Relaxed crystal structures

LaO (Fm-3m), relaxed in r2SCAN:
{"group": "Fm-3m", "cell": {"a": 5.149}, "sites": [["La", "4a", 0, 0, 0], ["O", "4b", 0.5, 0.5, 0.5]]}

EuO (Fm-3m), relaxed in r2SCAN:
{"group": "Fm-3m", "cell": {"a": 5.047}, "sites": [["Eu", "4a", 0, 0, 0], ["O", "4b", 0.5, 0.5, 0.5]]}

AcO (Fm-3m), relaxed in r2SCAN:
{"group": "Fm-3m", "cell": {"a": 5.364}, "sites": [["Ac", "4a", 0, 0, 0], ["O", "4b", 0.5, 0.5, 0.5]]}

NaO (R-3m), relaxed in r2SCAN:
{"group": "R-3m", "cell": {"a": 3.072, "c": 9.366}, "sites": [["Na", "3a", 0, 0, 0], ["O", "3b", 0, 0, 0.5]]}

SrO (Fm-3m), relaxed in PBEsol:
{"group": "Fm-3m", "cell": {"a": 5.122}, "sites": [["Sr", "4a", 0, 0, 0], ["O", "4b", 0.5, 0.5, 0.5]]}
